Relaxed structures: C2/m In2Si2O7(010) on R-3c Ba3W2O9(11-23)

4 cells of In2Si2O7(010) on 1 of Ba3W2O9(11-23), with [101] along [01-1-1]; the film is strained by +3.1% and −4.8% in the plane and +0.7% along its normal. The learned potential PET-MAD placed the film on the substrate, for up to three pairs of terminations. DFT then relaxed up to 6 Å on each side of the interface, with the rest of the substrate held and the rest of the film rigid, and the same atoms of each slab alone.

The interface (36 Ba, 40 In, 248 O, 40 Si and 24 W atoms), relaxed in r2SCAN+rVV10:
388
Lattice="7.4355 0 0 -0.5753 16.0933 0 0 0 57.6" pbc="T T F"
O 3.877 14.626 7.092
O 1.088 14.012 7.963
W 2.544 15.011 8.193
O 2.795 0.661 8.309
O 3.672 3.433 8.372
O 4.86 6.156 8.567
Ba 5.936 13.717 8.632
O -0.318 11.528 8.792
O 4.727 10.418 9.189
W 4.267 4.713 9.445
Ba 1.237 2.838 9.502
O 0.395 9.067 9.518
O 7.195 0.211 9.574
O 2.369 5.433 9.676
Ba 3.358 8.235 9.756
O 3.258 14.51 9.766
W 6.401 10.197 9.911
O 5.875 3.955 9.96
Ba 1.838 12.053 10.124
Ba 4.689 1.318 10.26
Ba 7 6.663 10.296
O 5.688 8.723 10.972
O 3.372 3.56 11.095
O 0.39 14.213 11.099
O 2.017 0.727 11.21
O 4.351 5.903 11.223
W -0.159 15.944 11.224
O 6.909 11.175 11.366
O 0.88 4.427 11.732
W 2.47 5.317 11.742
O 1.944 7.062 11.812
O 2.905 9.931 11.838
O 6.988 1.618 11.909
O 4.106 12.485 11.915
O 5.44 15.367 11.878
Ba 5.589 3.981 12.865
O 4.508 1.24 12.96
O 6.708 6.639 13.047
Ba 0.4 9.363 13.027
W 3.611 11.142 13.004
Ba 2.697 14.683 13.027
O 1.713 11.994 13.113
O 0.011 15.846 13.325
O 3.057 5.018 13.432
Ba 6.447 13.122 13.359
W 6.114 0.565 13.481
Ba 1.824 2.372 13.508
O 5.177 10.406 13.532
Ba 4.181 7.733 13.553
O 6.742 1.835 14.607
O 2.722 10.131 14.596
O 3.723 12.479 14.596
O 5.044 15.319 14.598
O 0.4 4.629 14.706
W -0.087 6.376 14.72
O 1.504 7.246 14.697
O 0.222 11.036 15.204
W 1.813 11.905 15.18
O 1.326 13.652 15.195
O 2.994 0.354 15.294
O 4.117 2.962 15.303
O 5.439 5.803 15.305
O 6.44 8.151 15.305
O 3.939 7.838 16.349
Ba 4.986 10.553 16.347
W 3.63 1.622 16.423
Ba 2.722 5.148 16.38
O 6.137 13.223 16.448
Ba -0.118 15.929 16.38
O 1.721 2.436 16.511
O 0.005 6.337 16.796
Ba 6.439 3.625 16.926
W 5.531 7.151 16.883
Ba 1.269 8.937 16.926
O 2.449 11.643 16.858
O 5.222 0.935 16.957
Ba 3.6 14.313 16.959
O 2.722 0.622 18.002
O 3.723 2.97 18.002
O 5.044 5.811 18.004
O 6.167 8.419 18.013
O -0.176 11.214 18.112
W 6.773 12.961 18.126
O 0.929 13.831 18.103
O 0.222 1.527 18.61
W 1.813 2.397 18.586
O 1.326 4.144 18.601
O 2.419 6.938 18.7
O 3.542 9.547 18.709
O 4.863 12.387 18.711
O 5.864 14.736 18.711
Ba 4.986 1.044 19.753
Ba -0.118 6.42 19.787
W 3.055 8.206 19.829
Ba 2.147 11.733 19.787
O 3.364 14.422 19.755
O 6.137 3.715 19.854
O 1.145 9.021 19.917
O 6.865 12.921 20.202
O 2.449 2.134 20.264
Ba 5.864 10.209 20.332
W 4.956 13.736 20.289
Ba 0.693 15.522 20.332
Ba 3.6 4.805 20.365
O 4.647 7.519 20.363
O 2.147 7.206 21.408
O 3.148 9.555 21.408
O 4.469 12.395 21.41
O 5.592 15.004 21.419
O 7.26 1.705 21.518
W 6.773 3.452 21.532
O 0.929 4.322 21.509
O 7.082 8.111 22.016
W 1.238 8.981 21.992
O 0.751 10.728 22.007
O 3.542 0.038 22.115
O 4.863 2.879 22.117
O 5.864 5.227 22.117
O 1.844 13.523 22.106
Ba 2.213 2.209 23.055
Ba 4.488 7.611 23.111
O 3.432 5.01 23.202
Ba 6.74 13.009 23.176
W 2.524 14.771 23.207
O 0.54 15.521 23.255
O 5.628 10.195 23.479
O 6.837 3.45 23.605
O 1.9 8.727 23.655
O 4.093 14.029 23.724
Ba 5.834 0.84 23.817
W 5.016 4.283 23.793
Ba 0.798 5.979 23.837
Ba 2.883 11.356 23.976
O 3.134 0.029 24.706
O 4.344 2.965 24.826
O 5.618 5.604 24.849
O 1.577 13.763 24.756
O 0.726 1.155 25.239
W 6.201 10.135 25.167
O 0.356 10.982 25.186
W 0.608 15.502 25.283
O 6.457 14.656 25.431
O 6.739 8.437 25.503
O 1.738 4.427 25.807
O 5.365 11.844 25.752
O 4.434 9.607 25.971
O 2.619 7.017 26.381
Ba 3.863 14.277 26.372
O 5.18 0.687 26.642
O 2.741 11.687 26.799
Ba 2.7 1.911 26.875
O 1.306 15.321 26.948
W 2.326 5.366 27.212
Ba 1.429 9.062 27.379
W 4.342 11.071 27.404
O 4.099 5.194 27.463
Ba 0.077 12.938 27.549
Ba 5.118 7.664 27.613
O 6.399 10.298 27.8
O -0.037 1.696 28.036
O 0.872 6.337 28.132
W 5.893 0.85 28.298
Ba 6.392 4.197 28.307
O 4.958 12.481 28.303
O 2.012 3.924 28.447
O 5.387 15.046 28.383
O 3.785 9.829 28.546
O 4.697 2.198 28.696
In 6.334 10.541 29.987
O 2.375 0.789 30.051
In 3.054 2.795 30.087
O 5.803 8.481 30.105
O 1.71 8.561 30.1
O -0.16 12.482 30.081
In 4.492 14.398 30.148
In 1.029 6.587 30.215
O 5.872 0.493 30.276
O 4.135 4.583 30.291
O 3.294 12.762 30.292
O 0.026 4.767 30.43
O 0.797 14.684 31.16
Si -0.157 13.408 31.435
Si 1.792 15.962 31.395
Si 1.657 9.356 31.541
O 2.69 10.578 31.544
O 6.775 2.561 31.55
Si 3.816 5.381 31.65
Si 5.823 7.863 31.621
O 0.161 9.995 31.636
O 5.182 11.276 31.572
Si 3.65 11.853 31.571
O 3.287 15.313 31.645
Si 5.706 1.367 31.662
O 4.237 1.998 31.74
O 1.834 3.266 31.73
Si 0.321 3.825 31.707
O 2.289 5.951 31.719
O 4.756 6.676 31.691
O 5.773 14.001 31.702
O -0.14 7.23 31.832
O 1.935 0.613 32.805
O 0.208 12.603 32.812
O 2.054 8.521 32.896
O 5.427 8.801 32.892
O 6.057 0.489 32.976
O 4.057 4.545 33.026
O 3.472 12.667 32.986
O 0.052 4.603 33.102
In 6.457 10.72 33.288
In 4.466 14.636 33.336
In 3.03 2.563 33.365
In 1.069 6.578 33.426
In 0.343 0.548 34.243
In 3.759 8.648 34.228
In 5.741 4.601 34.289
In 1.765 12.643 34.263
O 1.341 2.482 34.63
O 4.759 2.647 34.612
O 6.743 6.55 34.614
O 2.78 6.701 34.622
O 4.769 10.581 34.603
O 0.734 10.716 34.607
O 2.75 14.598 34.603
O 6.196 14.706 34.596
O 4.037 0.583 35.967
O 6.587 1.24 35.963
Si 5.076 1.812 35.964
Si 1.011 3.366 35.964
O 6.932 3.93 35.964
O 2.035 4.607 35.967
O 4.584 5.263 35.963
Si 3.073 5.835 35.964
Si 6.444 7.389 35.964
O 4.93 7.954 35.964
O 0.032 8.63 35.967
O 2.581 9.286 35.963
Si 1.07 9.858 35.964
Si 4.441 11.413 35.964
O 2.927 11.977 35.964
O 5.465 12.653 35.967
O 0.579 13.309 35.963
Si 6.503 13.882 35.964
Si 2.438 15.436 35.964
O 0.924 16 35.964
O 1.326 2.525 37.324
O 4.765 2.652 37.326
O 6.758 6.548 37.324
O 2.762 6.676 37.326
O 4.756 10.571 37.324
O 0.76 10.699 37.326
O 2.753 14.595 37.324
O 6.192 14.722 37.326
In 0.328 0.576 37.66
In 5.761 4.6 37.66
In 3.758 8.623 37.66
In 1.755 12.646 37.66
In 3.044 2.588 38.607
In 1.042 6.611 38.607
In 6.474 10.634 38.607
In 4.472 14.657 38.607
O 6.045 0.513 38.944
O 2.047 0.641 38.942
O 4.043 4.536 38.944
O 0.044 4.664 38.942
O 2.04 8.56 38.944
O 5.477 8.688 38.942
O 0.038 12.583 38.944
O 3.474 12.711 38.942
Si 5.73 1.355 40.303
O 4.216 1.919 40.303
O 6.754 2.595 40.306
O 1.868 3.251 40.302
Si 0.356 3.823 40.303
Si 3.728 5.378 40.303
O 2.213 5.942 40.303
O 4.751 6.618 40.306
O -0.135 7.274 40.302
Si 5.789 7.847 40.303
Si 1.725 9.401 40.303
O 0.211 9.965 40.303
O 2.748 10.642 40.306
O 5.298 11.298 40.302
Si 3.787 11.87 40.303
Si -0.278 13.425 40.303
O 5.643 13.989 40.303
O 0.746 14.665 40.306
O 3.295 15.321 40.302
Si 1.784 15.893 40.303
O 6.045 0.513 41.663
O 2.049 0.641 41.664
O 4.042 4.537 41.663
O 0.046 4.664 41.664
O 2.039 8.56 41.663
O 5.479 8.687 41.664
O 0.037 12.583 41.663
O 3.476 12.71 41.664
In 3.044 2.588 41.998
In 1.041 6.611 41.998
In 6.474 10.634 41.998
In 4.471 14.658 41.998
In 0.328 0.576 42.945
In 5.761 4.599 42.945
In 3.758 8.623 42.945
In 1.755 12.646 42.945
O 1.326 2.525 43.282
O 4.763 2.653 43.281
O 6.759 6.548 43.282
O 2.761 6.676 43.281
O 4.757 10.571 43.282
O 0.758 10.699 43.281
O 2.754 14.595 43.282
O 6.191 14.723 43.281
O 4.037 0.583 44.644
O 6.587 1.24 44.641
Si 5.076 1.812 44.642
Si 1.011 3.366 44.642
O 6.932 3.93 44.642
O 2.035 4.607 44.644
O 4.584 5.263 44.641
Si 3.073 5.835 44.642
Si 6.444 7.389 44.642
O 4.93 7.954 44.642
O 0.032 8.63 44.644
O 2.581 9.286 44.641
Si 1.07 9.858 44.642
Si 4.441 11.413 44.642
O 2.927 11.977 44.642
O 5.465 12.653 44.644
O 0.579 13.309 44.641
Si 6.503 13.882 44.642
Si 2.438 15.436 44.642
O 0.924 16 44.642
O 1.334 2.509 45.983
O 4.755 2.671 45.983
O 6.767 6.532 45.983
O 2.752 6.695 45.983
O 4.764 10.555 45.983
O 0.75 10.718 45.983
O 2.762 14.578 45.983
O 6.182 14.741 45.983
In 0.328 0.577 46.362
In 5.761 4.6 46.362
In 3.758 8.624 46.362
In 1.756 12.647 46.362
In 3.044 2.59 47.227
In 1.041 6.613 47.227
In 6.474 10.636 47.227
In 4.471 14.659 47.227
O 6.154 0.516 47.737
O 1.936 0.642 47.74
O 4.152 4.539 47.737
O -0.066 4.665 47.74
O 2.149 8.562 47.737
O 5.367 8.689 47.74
O 0.146 12.585 47.737
O 3.364 12.712 47.74
O 4.295 1.954 48.832
O 1.792 3.224 48.832
O 2.292 5.977 48.832
O -0.21 7.247 48.832
O 0.289 10.001 48.832
O 5.223 11.27 48.832
O 5.722 14.024 48.832
O 3.22 15.294 48.832
Si 5.772 1.331 49.101
Si 0.316 3.849 49.103
Si 3.769 5.355 49.101
Si 5.748 7.873 49.103
Si 1.767 9.378 49.101
Si 3.746 11.896 49.103
Si -0.236 13.401 49.101
Si 1.743 15.919 49.103
O 6.762 2.591 49.329
O 4.759 6.614 49.329
O 2.756 10.637 49.329
O 0.754 14.661 49.329
In 3.045 2.591 50.377
In 1.042 6.614 50.377
In 6.475 10.638 50.377
In 4.472 14.661 50.377
O 5.752 0.453 50.487
O 2.338 0.706 50.487
O 3.749 4.476 50.487
O 0.336 4.729 50.487
O 1.746 8.5 50.487
O 5.768 8.752 50.487
O -0.256 12.523 50.487
O 3.766 12.776 50.487

The strained slab of C2/m In2Si2O7(010) alone (40 In, 140 O and 40 Si atoms), relaxed in r2SCAN+rVV10:
220
Lattice="7.4355 0 0 -0.5753 16.0933 0 0 0 33.6" pbc="T T F"
O 5.751 0.454 6.614
O 2.34 0.698 6.615
O 3.748 4.478 6.615
O 0.337 4.722 6.615
O 1.745 8.501 6.614
O 5.77 8.744 6.614
O -0.258 12.524 6.615
O 3.767 12.768 6.615
In 3.044 2.588 6.724
In 1.041 6.611 6.724
In 6.474 10.634 6.724
In 4.471 14.658 6.724
O 6.761 2.588 7.771
O 4.759 6.611 7.771
O 2.756 10.635 7.771
O 0.753 14.658 7.771
Si 5.771 1.332 8
Si 0.316 3.844 8
Si 3.769 5.355 8
Si 5.749 7.867 7.999
Si 1.766 9.378 8
Si 3.746 11.891 8
Si -0.237 13.401 8
Si 1.743 15.914 8
O 4.294 1.962 8.269
O 1.794 3.214 8.269
O 2.291 5.985 8.269
O -0.209 7.236 8.27
O 0.288 10.009 8.269
O 5.224 11.261 8.269
O 5.721 14.031 8.269
O 3.221 15.283 8.27
O 6.152 0.521 9.368
O 1.939 0.631 9.369
O 4.149 4.543 9.368
O -0.065 4.655 9.369
O 2.146 8.567 9.368
O 5.369 8.678 9.369
O 0.144 12.589 9.368
O 3.366 12.702 9.369
In 3.044 2.587 9.876
In 1.041 6.61 9.876
In 6.474 10.633 9.876
In 4.471 14.657 9.876
In 0.327 0.575 10.742
In 5.76 4.599 10.742
In 3.757 8.622 10.742
In 1.755 12.645 10.742
O 1.331 2.51 11.117
O 4.756 2.665 11.116
O 6.764 6.533 11.117
O 2.754 6.688 11.116
O 4.762 10.556 11.117
O 0.751 10.711 11.116
O 2.759 14.58 11.117
O 6.184 14.735 11.116
O 4.037 0.582 12.464
O 6.586 1.238 12.461
Si 5.075 1.81 12.462
Si 1.01 3.364 12.462
O 6.932 3.929 12.462
O 2.034 4.605 12.464
O 4.583 5.261 12.461
Si 3.072 5.833 12.462
Si 6.443 7.388 12.462
O 4.929 7.952 12.462
O 0.031 8.628 12.464
O 2.581 9.284 12.461
Si 1.069 9.857 12.462
Si 4.441 11.411 12.462
O 2.926 11.975 12.462
O 5.464 12.651 12.464
O 0.578 13.308 12.461
Si 6.502 13.88 12.462
Si 2.438 15.434 12.462
O 0.924 15.999 12.462
O 1.325 2.523 13.822
O 4.764 2.651 13.823
O 6.758 6.546 13.822
O 2.762 6.674 13.823
O 4.755 10.57 13.822
O 0.759 10.697 13.823
O 2.752 14.593 13.822
O 6.192 14.72 13.823
In 0.327 0.575 14.158
In 5.76 4.598 14.158
In 3.757 8.621 14.158
In 1.754 12.644 14.158
In 3.044 2.586 15.104
In 1.041 6.609 15.104
In 6.474 10.633 15.104
In 4.471 14.656 15.104
O 6.045 0.511 15.441
O 2.046 0.639 15.44
O 4.042 4.535 15.441
O 0.043 4.663 15.44
O 2.04 8.558 15.441
O 5.476 8.686 15.44
O 0.037 12.581 15.441
O 3.474 12.709 15.44
Si 5.73 1.353 16.801
O 4.215 1.917 16.801
O 6.753 2.593 16.803
O 1.867 3.249 16.8
Si 0.356 3.822 16.801
Si 3.727 5.376 16.801
O 2.213 5.94 16.801
O 4.75 6.617 16.803
O -0.136 7.273 16.8
Si 5.789 7.845 16.801
Si 1.724 9.399 16.801
O 0.21 9.964 16.801
O 2.748 10.64 16.803
O 5.297 11.296 16.8
Si 3.786 11.868 16.801
Si -0.279 13.423 16.801
O 5.643 13.987 16.801
O 0.745 14.663 16.803
O 3.294 15.319 16.8
Si 1.783 15.892 16.801
O 6.044 0.512 18.16
O 2.048 0.639 18.162
O 4.041 4.535 18.16
O 0.045 4.662 18.162
O 2.039 8.558 18.16
O 5.478 8.685 18.162
O 0.036 12.582 18.16
O 3.475 12.709 18.162
In 3.043 2.586 18.496
In 1.041 6.609 18.496
In 6.473 10.633 18.496
In 4.471 14.656 18.496
In 0.327 0.574 19.443
In 5.76 4.598 19.443
In 3.757 8.621 19.443
In 1.755 12.644 19.443
O 1.326 2.523 19.78
O 4.763 2.651 19.778
O 6.759 6.546 19.78
O 2.76 6.674 19.778
O 4.756 10.57 19.78
O 0.757 10.698 19.778
O 2.753 14.593 19.78
O 6.19 14.721 19.778
O 4.037 0.582 21.142
O 6.586 1.238 21.139
Si 5.075 1.81 21.139
Si 1.01 3.364 21.14
O 6.932 3.929 21.14
O 2.034 4.605 21.142
O 4.583 5.261 21.139
Si 3.072 5.833 21.139
Si 6.443 7.388 21.14
O 4.929 7.952 21.14
O 0.031 8.628 21.142
O 2.581 9.284 21.139
Si 1.069 9.857 21.139
Si 4.441 11.411 21.14
O 2.926 11.975 21.14
O 5.464 12.651 21.142
O 0.578 13.308 21.139
Si 6.502 13.88 21.139
Si 2.438 15.434 21.14
O 0.924 15.999 21.14
O 1.333 2.507 22.481
O 4.754 2.67 22.481
O 6.766 6.53 22.481
O 2.752 6.693 22.481
O 4.764 10.553 22.481
O 0.749 10.716 22.481
O 2.761 14.577 22.481
O 6.182 14.74 22.481
In 0.328 0.575 22.86
In 5.76 4.598 22.86
In 3.758 8.622 22.86
In 1.755 12.645 22.86
In 3.043 2.588 23.725
In 1.04 6.611 23.725
In 6.473 10.634 23.725
In 4.471 14.658 23.725
O 6.154 0.514 24.235
O 1.936 0.64 24.238
O 4.151 4.537 24.235
O -0.067 4.664 24.238
O 2.148 8.56 24.235
O 5.366 8.687 24.238
O 0.146 12.584 24.235
O 3.363 12.71 24.238
O 4.294 1.952 25.33
O 1.792 3.222 25.33
O 2.291 5.976 25.33
O -0.211 7.245 25.33
O 0.288 9.999 25.33
O 5.222 11.268 25.33
O 5.721 14.022 25.33
O 3.219 15.292 25.33
Si 5.771 1.33 25.599
Si 0.315 3.848 25.601
Si 3.769 5.353 25.599
Si 5.748 7.871 25.601
Si 1.766 9.376 25.599
Si 3.745 11.894 25.601
Si -0.237 13.4 25.599
Si 1.742 15.918 25.601
O 6.761 2.589 25.827
O 4.758 6.612 25.827
O 2.755 10.636 25.827
O 0.753 14.659 25.827
In 3.044 2.589 26.875
In 1.041 6.613 26.875
In 6.474 10.636 26.875
In 4.471 14.659 26.875
O 5.751 0.451 26.985
O 2.338 0.704 26.984
O 3.748 4.475 26.985
O 0.335 4.728 26.984
O 1.746 8.498 26.985
O 5.768 8.751 26.984
O -0.257 12.521 26.985
O 3.765 12.774 26.984
